Relaxed point defects in MgZn2Se3 (Cc)

Each is one defect in a periodic cell, named by the atoms that it adds and removes. Nearby atoms may have rearranged, and its site needn't be the most stable one. Unless it was free, the lattice is the bulk crystal's, which may come from another functional.

Ag in place of one Zn atom (AgMg8Se24Zn15, charge -1), relaxed in r2SCAN:
48
Lattice="-5.8589 6.1195 6.6437 -5.8589 -6.1195 6.6437 8.2437 6.1195 6.6473" pbc="T T T"
Mg -1.169 -1.036 3.314
Se -2.437 0.953 4.139
Se 1.291 2.975 4.26
Mg -2.355 1.031 6.635
Zn -2.343 5.16 6.645
Zn -2.351 -3.071 6.672
Zn 1.236 3.02 6.669
Zn 4.736 5.117 6.651
Se 0.004 5.03 7.406
Se 7.071 5.045 7.405
Se -3.553 -1.082 7.45
Se 0.073 1.005 7.497
Se 3.553 3.141 7.532
Se -3.539 3.153 7.479
Zn -3.532 3.091 9.94
Mg 0.02 5.046 9.941
Ag -7.027 -3.035 9.965
Mg -3.503 -1.06 9.994
Zn -7.049 1.028 9.998
Zn 0.033 1.013 9.959
Zn 3.571 3.094 9.999
Zn 3.554 7.103 9.963
Zn -3.446 7.158 10.021
Se -4.7 1.088 10.737
Se 2.358 1.079 10.709
Se -1.07 -1.005 10.824
Se -8.225 3.013 10.848
Se -1.217 2.972 10.767
Se -4.604 5.117 10.816
Se 2.414 5.099 10.797
Se -1.106 7.184 10.752
Se 2.354 9.101 10.806
Se -8.207 -0.889 10.876
Zn -1.132 3.03 13.233
Mg -4.672 1.043 13.281
Mg 2.391 1.069 13.26
Zn -4.662 5.108 13.282
Zn 2.37 5.098 13.264
Mg -1.122 7.163 13.298
Zn 2.387 9.15 13.28
Se 1.159 3.141 13.984
Se -2.331 5.03 14.039
Se -2.257 1.019 14.126
Se -5.875 3.14 14.146
Se -9.316 1.039 14.193
Se 1.285 7.137 14.16
Zn -5.82 3.093 16.619
Mg -2.293 5.075 16.594

Ag in place of one Zn atom (AgMg8Se24Zn15, charge +1, atomic moments summing to 1.4 μB), relaxed in r2SCAN:
48
Lattice="-5.8589 6.1195 6.6437 -5.8589 -6.1195 6.6437 8.2437 6.1195 6.6473" pbc="T T T"
Mg -1.142 -1.113 3.293
Se -2.374 0.944 4.081
Se 1.262 2.964 4.264
Mg -5.857 -5.092 6.643
Mg -2.336 1.036 6.634
Zn 4.726 5.107 6.646
Zn -5.86 -0.972 6.652
Zn 1.203 3.025 6.728
Zn -2.319 5.121 6.656
Se -3.541 -1.089 7.424
Se 0.006 5.04 7.415
Se 7.055 5.024 7.399
Se 0.08 0.999 7.506
Se -3.53 3.145 7.469
Se 3.523 3.149 7.528
Zn -3.505 3.098 9.942
Ag -7.014 -3.034 9.966
Mg -3.513 -1.019 9.97
Zn 0.034 0.995 9.973
Zn -7.007 1.085 9.97
Zn 3.539 3.095 10.001
Mg 0.008 5.078 9.964
Zn -3.472 7.104 9.981
Zn 3.552 7.125 9.954
Se -4.685 1.112 10.736
Se 2.361 1.082 10.737
Se -1.146 7.222 10.748
Se -1.085 -1.015 10.828
Se -8.132 -0.881 10.833
Se -8.251 2.993 10.841
Se -1.186 2.969 10.788
Se -4.597 5.103 10.822
Se 2.427 5.116 10.829
Se 2.361 9.094 10.808
Mg -4.679 1.059 13.283
Zn -8.196 3.039 13.307
Zn -1.201 3.022 13.25
Zn -4.663 5.103 13.289
Mg -1.145 7.172 13.297
Zn 2.391 9.154 13.276
Se 1.135 3.157 14.016
Se -2.334 5.035 14.045
Se -2.258 1.001 14.134
Se -5.876 3.148 14.143
Se -9.302 1.02 14.159
Se 1.274 7.156 14.15
Zn -5.828 3.105 16.607
Mg -2.302 5.071 16.593

Ag in place of one Zn atom (AgMg8Se24Zn15, atomic moments summing to 0.7 μB), relaxed in r2SCAN:
48
Lattice="-5.8589 6.1195 6.6437 -5.8589 -6.1195 6.6437 8.2437 6.1195 6.6473" pbc="T T T"
Mg -1.168 -1.044 3.315
Se -2.436 0.978 4.108
Se 1.297 2.981 4.196
Mg -5.84 -5.084 6.628
Zn -2.343 -3.07 6.649
Zn -5.848 -0.985 6.637
Mg -2.355 1.052 6.63
Zn 1.194 3.031 6.646
Zn -2.348 5.145 6.646
Zn 4.732 5.117 6.646
Se -3.534 -1.075 7.429
Se -0.004 5.035 7.396
Se 7.06 5.039 7.41
Se 0.071 1.017 7.488
Se -3.54 3.159 7.489
Se 3.514 3.152 7.5
Mg 0.007 5.057 9.943
Ag -7.021 -3.015 9.969
Mg -3.49 -1.018 9.974
Zn -7.044 1.046 9.99
Zn 0.019 1.026 9.957
Zn -3.526 3.097 9.959
Zn 3.551 3.105 9.975
Zn -3.439 7.131 10.001
Zn 3.529 7.114 9.976
Se -4.703 1.101 10.74
Se 2.337 1.111 10.722
Se -1.113 7.199 10.745
Se -1.071 -0.993 10.824
Se -8.246 3.013 10.827
Se -1.206 2.98 10.809
Se -4.605 5.12 10.82
Se 2.402 5.097 10.816
Se 2.343 9.105 10.815
Se -8.212 -0.884 10.852
Mg -4.679 1.059 13.285
Zn -1.162 3.032 13.286
Zn -4.662 5.111 13.285
Mg -1.134 7.174 13.291
Zn 2.383 9.153 13.285
Se 1.178 3.152 14.013
Se -2.262 1.011 14.142
Se -5.88 3.154 14.142
Se -2.334 5.044 14.055
Se -9.302 1.039 14.175
Se 1.275 7.144 14.159
Zn -5.831 3.107 16.612
Mg -2.33 5.093 16.61
